Relaxed surfaces of GaAl4 (R-3m)

Miller indices refer to the conventional cell with roughly a = 2.8 Å, c = 34.5 Å. A slab's termination, or an adsorbate's site, needn't be the most stable one. Unless it was free, the lattice is the bulk crystal's, which may come from another functional.

A (0001) slab (4 Al and 1 Ga atoms), relaxed in r2SCAN with the first atom held:
5
Lattice="2.8455 0 0 -1.4227 2.4642 0 0 0 23.1394" pbc="T T F"
Al 0 1.643 11.563
Al 0 0 6.923
Al 1.423 0.821 9.255
Al 0 0 13.884
Ga 1.423 0.821 16.256

A (01-15) slab (24 Al and 6 Ga atoms), relaxed in r2SCAN:
30
Lattice="2.8455 0 0 1.4227 12.2228 0 0 0 25.5517" pbc="T T F"
Ga 2.819 9.755 6.773
Al 1.402 2.418 7.028
Al 2.822 4.845 7.033
Al 1.404 7.285 7.025
Al 4.251 12.215 6.961
Ga 1.413 8.986 9.22
Al 2.834 1.589 9.332
Al 2.835 11.39 9.269
Al 1.41 4.03 9.356
Al 2.831 6.451 9.352
Al 1.417 0.75 11.615
Al 2.839 3.196 11.643
Al 1.415 5.63 11.645
Ga 2.846 8.105 11.592
Al 1.42 10.544 11.591
Al 1.428 2.365 13.937
Al 2.853 9.707 13.907
Al 1.429 12.141 13.909
Al 2.848 4.794 13.96
Ga 1.422 7.232 13.959
Al 2.857 1.526 16.219
Al 1.438 8.886 16.2
Al 2.858 11.307 16.196
Al 1.433 3.947 16.283
Ga 2.856 6.351 16.332
Al 1.444 0.696 18.524
Al 2.864 8.053 18.526
Al 1.446 10.492 18.519
Al 2.862 3.122 18.591
Ga 1.45 5.582 18.779

A (01-12) slab (48 Al and 12 Ga atoms), relaxed in r2SCAN:
60
Lattice="2.8455 0 0 0 23.2576 0 0 0 28.5771" pbc="T T F"
Ga 0 -0.001 7.063
Al 1.423 9.178 7.602
Al 1.423 20.919 7.63
Al 0 6.825 8.026
Al 0 18.57 8.04
Al 1.423 16.234 8.446
Al 1.423 4.472 8.481
Al 0 2.117 8.8
Al 0 13.883 8.817
Ga 1.423 11.512 8.912
Ga 1.423 22.947 9.522
Al 0 8.874 9.978
Al 0 20.54 10.061
Al 1.423 6.483 10.449
Al 1.423 18.179 10.486
Al 0 4.097 10.902
Al 0 15.8 10.871
Al 1.423 13.41 11.222
Al 1.423 1.74 11.311
Ga 0 11.049 11.557
Ga 0 22.583 11.96
Al 1.423 8.532 12.355
Al 1.423 20.186 12.473
Al 0 6.139 12.839
Al 0 17.794 12.896
Al 1.423 3.734 13.316
Al 1.423 15.386 13.267
Al 0 12.994 13.661
Al 0 1.352 13.788
Ga 1.423 10.614 14.087
Ga 1.423 22.183 14.49
Al 0 8.188 14.789
Al 0 19.804 14.916
Al 1.423 5.806 15.261
Al 1.423 17.412 15.31
Al 0 3.401 15.738
Al 0 15.004 15.681
Al 1.423 12.611 16.104
Al 1.423 1.008 16.223
Ga 0 10.214 16.617
Ga 0 21.748 17.02
Al 1.423 7.8 17.266
Al 1.423 19.388 17.355
Al 0 5.443 17.675
Al 0 16.997 17.706
Al 1.423 3.057 18.129
Al 1.423 14.619 18.091
Al 0 12.258 18.516
Al 0 0.666 18.599
Ga 1.423 9.85 19.055
Ga 1.423 21.285 19.665
Al 0 7.424 19.777
Al 0 18.915 19.76
Al 1.423 5.068 20.096
Al 1.423 16.564 20.131
Al 0 14.227 20.537
Al 0 2.715 20.551
Al 1.423 11.878 20.947
Al 1.423 0.362 20.975
Ga 0 9.541 21.514

A (01-18) slab (48 Al and 12 Ga atoms), relaxed in r2SCAN:
60
Lattice="2.8455 0 0 0 26.5113 0 0 0 26.7807" pbc="T T F"
Ga 0 0.307 6.855
Al 1.423 2.576 7.487
Al 1.423 15.792 7.476
Al 0 4.913 7.901
Al 0 18.149 7.911
Al 1.423 7.265 8.323
Al 1.423 20.495 8.309
Al 0 9.625 8.737
Al 0 22.843 8.713
Ga 1.423 25.249 8.79
Ga 1.423 12.024 8.884
Al 0 14.378 9.414
Al 0 1.194 9.521
Al 1.423 3.608 10.043
Al 1.423 16.834 10.013
Al 0 6.018 10.459
Al 0 19.247 10.461
Al 1.423 8.406 10.887
Al 1.423 21.632 10.871
Ga 0 10.897 11.207
Ga 0 24.124 11.186
Al 1.423 13.251 11.605
Al 1.423 26.495 11.599
Al 0 2.371 12.122
Al 0 15.621 12.075
Al 1.423 4.796 12.582
Al 1.423 18.027 12.583
Al 0 7.182 13.007
Al 0 20.409 13.006
Ga 1.423 9.604 13.398
Ga 1.423 22.833 13.383
Al 0 12.028 13.774
Al 0 25.255 13.774
Al 1.423 1.13 14.199
Al 1.423 14.41 14.198
Al 0 3.555 14.659
Al 0 16.817 14.705
Al 1.423 5.942 15.182
Al 1.423 19.187 15.176
Ga 0 8.313 15.595
Ga 0 21.54 15.574
Al 1.423 10.805 15.909
Al 1.423 24.032 15.893
Al 0 13.19 16.32
Al 0 26.419 16.322
Al 1.423 2.318 16.738
Al 1.423 15.603 16.768
Al 0 4.732 17.259
Al 0 18.059 17.366
Ga 1.423 20.413 17.897
Ga 1.423 7.188 17.99
Al 0 22.812 18.044
Al 0 9.594 18.068
Al 1.423 11.943 18.471
Al 1.423 25.172 18.457
Al 0 1.013 18.879
Al 0 14.288 18.87
Al 1.423 3.35 19.294
Al 1.423 16.645 19.305
Ga 0 5.619 19.926
